Relaxed surfaces of GaAs (P63mc)

Miller indices refer to the conventional cell with roughly a = 4.0 Å, c = 6.7 Å. A slab's termination, or an adsorbate's site, needn't be the most stable one. Unless it was free, the lattice is the bulk crystal's, which may come from another functional.

A (10-10) slab (6 As and 6 Ga atoms), relaxed in r2SCAN:
12
Lattice="3.9941 0 0 0 6.5866 0 0 0 22.011" pbc="T T F"
As 1.997 2.525 6.718
Ga 1.997 0.3 7.485
Ga 0 3.136 8.02
As 0 5.662 8.12
As 0 2.407 10.391
Ga 0 6.524 10.472
Ga 1.997 3.231 11.539
As 1.997 5.7 11.62
As 1.997 2.369 13.891
Ga 1.997 6.429 13.992
Ga 0 3.593 14.526
As 0 5.818 15.293

A (10-10) slab with H added as an adsorbate (12 As, 12 Ga and 1 H atoms, net moment 1 μB), relaxed in r2SCAN with the first 12 atoms held:
25
Lattice="3.9941 6.5866 0 -3.9941 6.5866 0 0 0 22.011" pbc="T T F"
As -1.997 9.112 5.468
As 1.997 9.112 5.468
Ga -1.997 6.886 6.235
Ga 1.997 6.886 6.235
Ga 0 3.136 6.77
Ga 0 9.723 6.77
As 0 5.662 6.87
As 0 12.249 6.87
As 0 2.407 9.141
As 0 8.994 9.141
Ga 0 6.524 9.222
Ga 0 13.111 9.222
Ga -2.005 9.795 10.307
Ga 2.006 9.793 10.308
As -1.995 5.677 10.353
As 1.995 5.678 10.354
As -2.045 8.972 12.633
As 2.046 8.971 12.634
Ga -2.087 6.496 12.691
Ga 2.089 6.496 12.693
Ga 0 10.091 13.258
As 0.001 5.662 13.625
Ga 0.001 3.249 13.885
As 0.002 12.338 14.034
H 0.002 2.714 15.339

A (10-10) slab with H added as an adsorbate (12 As, 12 Ga and 1 H atoms, net moment 1 μB), relaxed in r2SCAN with the first 12 atoms held:
25
Lattice="3.9941 6.5866 0 -3.9941 6.5866 0 0 0 22.011" pbc="T T F"
As -1.997 9.112 5.468
As 1.997 9.112 5.468
Ga -1.997 6.886 6.235
Ga 1.997 6.886 6.235
Ga 0 3.136 6.77
Ga 0 9.723 6.77
As 0 5.662 6.87
As 0 12.249 6.87
As 0 2.407 9.141
As 0 8.994 9.141
Ga 0 6.524 9.222
Ga 0 13.111 9.222
Ga -1.988 9.802 10.305
Ga 1.988 9.803 10.305
As -1.998 5.685 10.358
As 1.998 5.684 10.358
As -1.952 8.977 12.649
As 1.951 8.977 12.649
Ga -1.907 6.504 12.678
Ga 1.906 6.505 12.677
Ga 0 3.525 13.244
As 0 12.274 13.684
Ga -0.001 9.805 13.947
As 0 5.77 14.028
H -0.001 12.842 15.079

A (10-10) slab with H added as an adsorbate (12 As, 12 Ga and 1 H atoms), relaxed in r2SCAN with the first 12 atoms held:
25
Lattice="3.9941 6.5866 0 -3.9941 6.5866 0 0 0 22.011" pbc="T T F"
As -1.997 9.112 5.468
As 1.997 9.112 5.468
Ga -1.997 6.886 6.235
Ga 1.997 6.886 6.235
Ga 0 3.136 6.77
Ga 0 9.723 6.77
As 0 5.662 6.87
As 0 12.249 6.87
As 0 2.407 9.141
As 0 8.994 9.141
Ga 0 6.524 9.222
Ga 0 13.111 9.222
Ga -2.001 9.802 10.347
Ga 1.999 9.803 10.348
As -1.99 5.699 10.39
As 1.99 5.699 10.39
H 0.001 10.849 11.396
As -2.01 8.978 12.676
As 2.011 8.977 12.677
Ga -2.052 6.488 12.765
Ga 2.055 6.488 12.763
Ga 0 10.394 12.919
Ga 0 3.605 13.311
As 0.002 5.84 14.059
As 0.001 12.422 14.198

A (10-10) slab with H added as an adsorbate (12 As, 12 Ga and 1 H atoms, net moment 1 μB), relaxed in r2SCAN with the first 12 atoms held:
25
Lattice="3.9941 6.5866 0 -3.9941 6.5866 0 0 0 22.011" pbc="T T F"
As -1.997 9.112 5.468
As 1.997 9.112 5.468
Ga -1.997 6.886 6.235
Ga 1.997 6.886 6.235
Ga 0 3.136 6.77
Ga 0 9.723 6.77
As 0 5.662 6.87
As 0 12.249 6.87
As 0 2.407 9.141
As 0 8.994 9.141
Ga 0 6.524 9.222
Ga 0 13.111 9.222
Ga -1.989 9.8 10.312
Ga 1.989 9.799 10.313
As -1.988 5.686 10.352
As 1.988 5.686 10.353
H -0.003 11.343 12.369
Ga -1.898 6.487 12.683
Ga 1.896 6.488 12.684
As -1.957 8.948 12.663
As 1.956 8.948 12.663
Ga 0 3.498 13.266
As -0.001 12.179 13.646
As -0.001 5.75 14.036
Ga -0.001 9.681 14.054

A (10-10) slab (12 As and 12 Ga atoms), relaxed in r2SCAN with the first 12 atoms held:
24
Lattice="3.9941 6.5866 0 -3.9941 6.5866 0 0 0 22.011" pbc="T T F"
As -1.997 9.112 5.468
As 1.997 9.112 5.468
Ga -1.997 6.886 6.235
Ga 1.997 6.886 6.235
Ga 0 3.136 6.77
Ga 0 9.723 6.77
As 0 5.662 6.87
As 0 12.249 6.87
As 0 2.407 9.141
As 0 8.994 9.141
Ga 0 6.524 9.222
Ga 0 13.111 9.222
Ga -1.998 9.819 10.283
Ga 1.998 9.82 10.283
As -1.998 5.701 10.368
As 1.998 5.701 10.368
As -1.999 8.959 12.636
As 1.998 8.959 12.636
Ga -1.997 6.439 12.74
Ga 1.996 6.439 12.74
Ga 0 3.596 13.273
Ga -0.001 10.183 13.266
As 0 5.825 14.035
As 0 12.408 14.039
